Relaxed point defects in Co2AlSi2 (P-3m1)

Each is one defect in a periodic cell, named by the atoms that it adds and removes. Nearby atoms may have rearranged, and its site needn't be the most stable one. Unless it was free, the lattice is the bulk crystal's, which may come from another functional.

One interstitial Ne atom (Al14Co28NeSi28), relaxed in r2SCAN with the lattice free:
71
Lattice="0 0 -9.1766 -9.7858 3.3899 0 -1.9571 10.1697 0" pbc="T T T"
Co -3.92 2.252 -8.436
Co -9.821 5.627 -8.448
Co -5.85 5.625 -8.448
Co -1.983 5.649 -8.447
Co -3.905 9.046 -8.447
Co -7.833 9.064 -8.448
Co -9.788 12.402 -8.447
Si -1.976 1.117 -7.591
Si -7.833 4.383 -7.592
Si -3.909 4.504 -7.591
Si -1.963 7.902 -7.586
Si -9.904 7.965 -7.592
Si -5.767 7.968 -7.592
Si -7.833 11.306 -7.591
Ne -7.835 6.772 -6.886
Si -3.92 2.252 -6.185
Si -9.903 5.576 -6.18
Si -5.764 5.58 -6.18
Si -1.974 5.651 -6.18
Si -3.907 9.037 -6.18
Si -7.837 9.161 -6.18
Si -9.794 12.408 -6.18
Co -1.979 1.109 -5.325
Co -7.836 4.48 -5.324
Co -3.901 4.506 -5.325
Co -9.819 7.919 -5.324
Co -5.849 7.917 -5.324
Co -1.963 7.902 -5.335
Co -7.839 11.312 -5.325
Al -5.876 3.386 -4.579
Al -1.961 3.379 -4.578
Al -3.916 6.778 -4.581
Al -9.799 10.163 -4.58
Al -5.881 10.162 -4.578
Al -1.961 10.156 -4.58
Al -7.835 6.772 -4.41
Co -3.92 2.252 -3.852
Co -9.794 5.639 -3.854
Co -5.874 5.642 -3.854
Co -7.837 9.036 -3.854
Co -1.973 5.648 -3.84
Co -3.911 9.037 -3.84
Co -9.792 12.411 -3.84
Si -1.973 1.119 -2.995
Si -7.835 4.484 -2.991
Si -3.913 4.506 -2.996
Si -9.816 7.916 -2.991
Si -5.853 7.916 -2.991
Si -1.963 7.902 -2.992
Si -7.833 11.302 -2.995
Si -3.92 2.252 -1.603
Si -9.815 5.629 -1.604
Si -5.854 5.629 -1.605
Si -1.971 5.649 -1.599
Si -3.911 9.035 -1.599
Si -7.835 9.059 -1.604
Si -9.793 12.412 -1.599
Co -1.973 1.117 -0.755
Co -3.911 4.507 -0.755
Co -7.835 11.303 -0.755
Co -7.833 4.509 -0.741
Co -9.796 7.902 -0.741
Co -5.875 7.906 -0.741
Co -1.963 7.902 -0.743
Al -7.835 6.772 -0.184
Al -5.871 3.381 -0.015
Al -1.968 3.377 -0.015
Al -3.922 6.775 -0.017
Al -9.793 10.159 -0.017
Al -5.88 10.169 -0.015
Al -1.96 10.162 -0.016
